Relaxed structures from a DFT study of an O vacancy holding one H in amorphous In-Ga-Zn oxide (In:Ga:Zn = 1:4:1)

They can include metastable forms and reference structures, such as a clean host or a free molecule. Learned potentials proposed many of the starting structures, and made any amorphous part.

A periodic cell (Ga48HIn12O101Zn12, charge +1), relaxed in r2SCAN:
174
Lattice="12.8856 0 0 0 12.8856 0 0 0 12.8856" pbc="T T T"
In 1.804 3.341 0.139
O 9.734 4.402 0.128
Ga 1.932 7.979 0.147
In 11.854 8.34 0.084
O 12.204 3.057 0.28
O 7.38 3.402 0.323
O 4.546 12.186 0.312
O 3.942 4.12 0.423
Ga 6.31 0.157 0.475
Ga 9.017 2.565 0.625
O 5.861 8.466 0.591
O 8.368 0.766 0.813
O 2.901 9.363 0.893
Ga 1.754 10.859 0.868
O 5.407 1.682 1.047
O 3.645 6.742 1.049
Ga 11.429 11.691 1.049
O 12.358 0.401 1.25
Ga 10.259 5.941 1.296
O 12.794 10.414 1.262
O 0.684 7.661 1.436
O 8.236 8.989 1.357
Ga 7.41 7.282 1.647
Zn 6.515 10.039 1.641
Ga 4.384 8.319 1.689
O 1.551 4.635 1.847
O 6.847 11.851 1.822
In 3.761 0.663 1.873
O 9.887 11.295 1.927
O 2.109 2.021 1.983
O 10.942 8.027 1.962
O 2.096 12.223 2.013
Ga 11.674 3.201 2.105
Zn 3.615 5.09 2.093
O 10.05 2.384 2.175
Zn 0.24 6.015 2.21
Ga 8.536 12.491 2.241
O 11.51 5.017 2.358
O 8.774 6.097 2.402
Ga 0.799 0.673 2.545
O 5.962 6.857 2.723
Zn 9.747 9.462 2.761
O 5.024 9.552 2.849
In 12.704 9.022 3.02
O 0 2.42 3.323
Ga 1.659 3.427 3.302
O 6.187 3.863 3.794
O 3.409 4.131 3.798
O 8.449 0.275 3.935
O 4.17 1.231 3.874
Zn 9.757 1.757 4.005
O 8.734 8.376 4.027
O 11.282 10.114 4.036
Ga 9.27 6.67 4.082
O 1.549 9.669 4.1
O 0.188 7.252 4.194
O 0.808 0.096 4.343
H 0.498 5.574 4.345
Ga 4.939 2.775 4.531
Ga 6.133 6.727 4.509
O 0.995 4.763 4.588
In 4.867 10.049 4.793
O 3.541 11.652 4.801
O 9.274 3.431 4.908
Ga 7.562 3.96 4.898
Ga 2.084 7.98 4.88
Ga 1.72 11.428 4.879
O 11.072 0.84 5.024
Ga 2.999 5.598 5.032
O 7.769 5.922 5.121
O 10.625 6.087 5.118
Ga 4.735 0.126 5.362
Ga 12.777 1.529 5.398
O 6.225 8.387 5.438
O 6.104 11.631 5.398
Ga 7.834 12.209 5.385
O 6.084 1.458 5.598
O 4.847 5.955 5.663
Zn 8.082 8.987 5.738
Ga 10.78 10.396 5.742
O 8.9 10.712 5.678
Ga 12.113 7.201 5.786
O 1.5 2.529 5.915
O 3.601 8.849 5.948
O 11.886 3.291 5.967
Ga 10.456 4.404 6.008
O 4.255 3.34 6.253
Ga 0.591 4.178 6.486
O 11.237 8.677 6.499
O 1.165 7.963 6.623
O 7.06 3.877 6.704
O 1.299 11.176 6.668
O 2.312 5.119 6.787
O 12.466 5.804 6.94
O 8.365 0.298 6.958
In 10.496 0.49 6.957
O 3.742 0.641 6.974
Ga 2.944 2.31 7.039
Ga 5.363 4.62 7.052
Ga 8.111 5.999 7.08
Zn 6.972 1.974 7.19
In 5.125 7.834 7.175
O 8.639 7.779 7.203
O 11.191 11.447 7.172
O 12.599 0.959 7.358
In 2.322 9.612 7.502
O 9.526 4.94 7.563
Ga 1.863 6.625 7.724
O 6.376 6.204 7.762
Ga 10.292 8.21 7.993
O 4.031 10.863 7.967
Zn 0.088 11.919 8.037
O 3.448 7.405 8.318
O 0.16 3.825 8.393
Ga 3.347 12.498 8.434
O 10.34 2.035 8.45
O 6.275 9.12 8.526
Ga 12.173 2.259 8.639
Ga 8.065 12.716 8.748
Ga 12.124 5.46 8.813
O 2.764 2.391 8.946
O 5.167 4.238 8.858
O 9.504 9.525 9.028
O 6.383 12.135 9.008
O 11.005 6.952 9.092
O 7.387 1.624 9.156
Ga 5.401 10.609 9.158
O 1.692 12.634 9.178
O 0.898 6.311 9.268
Ga 7.87 8.725 9.408
O 2.118 9.431 9.545
Zn 9.563 5.843 9.805
O 12.473 10.911 9.778
In 9.163 2.811 9.917
In 6.298 5.725 9.913
O 8.012 6.972 9.855
O 9.351 12.372 9.94
Ga 4.027 3.316 9.953
O 4.177 0.003 10.15
Ga 1.689 1.288 10.193
O 11.04 4.494 10.237
Zn 3.409 8.15 10.152
Ga 5.923 0.806 10.294
O 12.713 1.585 10.296
In 10.55 10.733 10.431
O 8.149 4.498 10.491
Ga 1.688 5.626 10.725
Ga 1.006 10.257 10.702
O 3.285 4.732 10.833
O 4.998 7.191 10.842
O 4.642 10.207 10.818
O 5.222 2.412 11.045
O 7.556 9.404 11.153
O 6.92 0.062 11.634
O 2.565 7.001 11.63
Zn 5.761 8.818 11.627
Ga 3.811 11.714 11.602
Zn 8.912 0.097 11.813
O 9.784 1.95 11.764
O 0.631 4.708 11.826
O 2.208 1.726 11.85
O 0.641 8.896 11.912
O 1.995 11.346 11.932
Ga 11.621 4.595 12.036
O 5.954 5.067 11.979
O 10.283 9.262 11.961
In 11.823 1.222 12.151
Ga 4.229 5.889 12.181
O 10.877 12.163 12.185
Ga 7.941 4.952 12.334
Ga 8.629 8.629 12.426
O 11.308 6.34 12.672
Ga 5.534 3.183 12.796
O 8.17 6.777 12.828

A periodic cell (Ga48HIn12O101Zn12, charge +1), relaxed in HSE06:
174
Lattice="12.8856 0 0 0 12.8856 0 0 0 12.8856" pbc="T T T"
In 1.834 3.346 0.139
O 9.699 4.365 0.104
Ga 1.899 7.994 0.129
In 11.831 8.323 0.12
O 12.185 3.056 0.252
O 7.362 3.388 0.306
O 4.529 12.181 0.311
O 3.955 4.112 0.414
Ga 6.293 0.131 0.477
Ga 8.994 2.544 0.62
O 5.858 8.488 0.586
O 8.351 0.757 0.816
O 2.882 9.359 0.889
Ga 1.758 10.876 0.871
O 5.397 1.662 1.032
O 3.687 6.732 1.034
Ga 11.443 11.707 1.063
O 12.364 0.423 1.248
Ga 10.222 5.791 1.279
O 12.819 10.45 1.278
O 0.689 7.653 1.435
O 8.245 8.969 1.352
Ga 7.431 7.271 1.648
Ga 4.369 8.338 1.652
Zn 6.527 10.017 1.671
O 1.552 4.636 1.829
O 6.853 11.834 1.815
In 3.76 0.676 1.877
O 9.898 11.326 1.941
O 2.118 2.03 1.982
O 11.006 8.147 2.013
O 2.107 12.245 2.005
Ga 11.684 3.161 2.085
Zn 3.631 5.088 2.083
O 10.045 2.376 2.16
Zn 0.217 6.005 2.182
Ga 8.527 12.496 2.247
O 11.508 4.973 2.358
O 8.813 6.115 2.407
Ga 0.808 0.683 2.549
O 6.008 6.838 2.725
Zn 9.771 9.501 2.786
O 5.019 9.512 2.863
In 12.711 9.05 3.038
O 0.014 2.422 3.311
Ga 1.659 3.449 3.289
O 6.2 3.826 3.795
O 3.402 4.143 3.791
O 8.441 0.273 3.941
O 4.185 1.221 3.871
Zn 9.744 1.767 4.003
O 8.746 8.395 4.03
Ga 9.289 6.697 4.083
O 1.553 9.678 4.112
O 11.314 10.161 4.072
O 0.197 7.272 4.213
O 0.804 0.103 4.347
H 0.526 5.603 4.349
Ga 4.961 2.75 4.545
Ga 6.141 6.745 4.508
O 0.991 4.773 4.579
In 4.848 10.048 4.787
O 3.531 11.648 4.813
O 9.271 3.451 4.896
Ga 7.564 3.982 4.9
Ga 2.075 7.985 4.889
Ga 1.709 11.435 4.895
O 11.064 0.873 5.041
Ga 3.007 5.598 5.03
O 7.777 5.937 5.117
O 10.632 6.104 5.12
Ga 4.725 0.115 5.368
Ga 12.774 1.539 5.411
O 6.218 8.393 5.439
O 6.097 11.62 5.383
Ga 7.823 12.211 5.392
O 6.074 1.433 5.613
O 4.857 5.952 5.648
Zn 8.076 9.002 5.734
O 8.898 10.724 5.687
Ga 12.118 7.213 5.793
Ga 10.779 10.412 5.762
O 1.489 2.534 5.934
O 11.882 3.313 5.964
Ga 10.452 4.419 5.994
O 3.607 8.861 5.963
O 4.258 3.336 6.247
Ga 0.587 4.189 6.479
O 11.239 8.684 6.508
O 1.18 7.977 6.639
O 7.051 3.865 6.694
O 1.293 11.176 6.68
O 2.311 5.125 6.777
O 12.487 5.823 6.943
O 8.365 0.288 6.973
In 10.491 0.506 6.961
O 3.729 0.642 6.978
Ga 2.943 2.315 7.037
Ga 5.367 4.622 7.038
Ga 8.109 6.032 7.07
Zn 6.981 1.968 7.188
In 5.124 7.838 7.169
O 8.64 7.801 7.205
O 11.176 11.472 7.184
O 12.575 0.977 7.369
O 9.513 4.962 7.537
In 2.321 9.621 7.505
O 6.373 6.208 7.741
Ga 1.873 6.628 7.718
Ga 10.296 8.211 7.997
O 4.014 10.87 7.987
Zn 0.08 11.931 8.046
O 3.46 7.402 8.312
O 0.147 3.829 8.383
Ga 3.34 12.508 8.443
O 10.323 2.034 8.473
O 6.272 9.114 8.527
Ga 12.154 2.276 8.648
O 5.164 4.256 8.847
Ga 12.146 5.473 8.814
Ga 8.062 12.696 8.757
O 2.774 2.406 8.944
O 9.509 9.508 9.046
O 6.383 12.122 9.014
O 11.005 6.944 9.077
O 7.382 1.6 9.166
Ga 5.396 10.603 9.154
O 1.688 12.665 9.177
O 0.922 6.301 9.268
Ga 7.872 8.703 9.398
O 2.099 9.424 9.541
Zn 9.564 5.799 9.75
O 8.01 6.943 9.816
O 12.463 10.914 9.799
In 9.121 2.762 9.935
Ga 4.035 3.331 9.949
In 6.292 5.73 9.894
O 9.331 12.333 9.957
Zn 3.407 8.147 10.141
Ga 1.681 1.318 10.184
O 11.076 4.516 10.241
O 4.179 12.874 10.154
Ga 5.916 0.789 10.3
O 12.705 1.601 10.302
In 10.549 10.713 10.445
O 8.157 4.475 10.472
Ga 1.706 5.636 10.733
Ga 0.99 10.238 10.707
O 3.3 4.747 10.834
O 5.001 7.183 10.838
O 4.64 10.198 10.812
O 5.222 2.406 11.028
O 7.564 9.362 11.145
O 6.908 0.048 11.641
O 2.566 7.019 11.633
Zn 5.764 8.812 11.62
Ga 3.809 11.699 11.599
Zn 8.902 0.07 11.827
O 2.215 1.761 11.829
O 9.766 1.925 11.763
O 0.661 4.718 11.841
O 5.955 5.054 11.943
O 0.596 8.889 11.918
O 1.998 11.322 11.929
Ga 11.662 4.598 12.018
O 10.282 9.234 11.961
In 11.806 1.218 12.142
Ga 4.246 5.896 12.177
O 10.883 12.162 12.198
Ga 7.912 4.934 12.305
Ga 8.627 8.606 12.427
O 11.311 6.308 12.74
Ga 5.525 3.161 12.782
O 8.157 6.752 12.826
